Relaxed structures: Fm-3m CaSe(100) on Fd-3m Ge(100)

1 cell of CaSe(100) on 1 of Ge(100), with [01-1] along [011]; the film is strained by −4.4% and −4.4% in the plane and +1.4% along its normal. The learned potential PET-MAD placed the film on the substrate, for up to three pairs of terminations. DFT then relaxed up to 6 Å on each side of the interface, with the rest of the substrate held and the rest of the film rigid, and the same atoms of each slab alone.

The interface (7 Ca, 16 Ge, 2 H and 7 Se atoms), relaxed in r2SCAN+rVV10:
32
Lattice="4.0008 0 0 0 4.0008 0 0 0 56" pbc="T T F"
H 1.194 2.016 6.854
H 2.812 2.007 6.859
Ge 0.005 2.009 7.798
Ge 0.003 0.008 9.176
Ge 2.004 0.005 10.585
Ge 2.001 2.005 12.006
Ge 0 2 13.423
Ge 0 0 14.837
Ge 2 0 16.252
Ge 2 2 17.666
Ge 0 2 19.081
Ge 0 0 20.495
Ge 2 0 21.91
Ge 2 2 23.324
Ge 0 1.998 24.744
Ge 3.944 3.997 26.167
Ge 1.929 3.995 27.627
Ge 2.82 1.994 28.816
Ca 3.77 3.99 31.064
Se 1.743 1.99 31.265
Se 3.83 3.989 34.144
Ca 1.832 1.988 34.208
Se 1.828 1.988 37.168
Ca 3.828 3.989 37.168
Ca 1.828 1.988 40.169
Se 3.828 3.989 40.169
Se 1.828 1.988 43.169
Ca 3.828 3.989 43.169
Se 3.828 3.989 46.141
Ca 1.828 1.988 46.183
Ca 3.829 3.988 49.077
Se 1.829 1.988 49.21

The strained slab of Fm-3m CaSe(100) alone (7 Ca and 7 Se atoms), relaxed in r2SCAN+rVV10:
14
Lattice="4.0008 0 0 0 4.0008 0 0 0 32" pbc="T T F"
Se 1.826 1.983 6.962
Ca 3.826 3.983 7.093
Ca 1.825 1.983 9.98
Se 3.825 3.984 10.026
Se 1.827 1.984 12.995
Ca 3.827 3.985 12.995
Ca 1.827 1.984 15.996
Se 3.827 3.985 15.996
Se 1.827 1.984 18.997
Ca 3.827 3.985 18.997
Ca 1.827 1.985 22.011
Se 3.827 3.985 21.969
Ca 3.828 3.985 24.905
Se 1.829 1.984 25.038
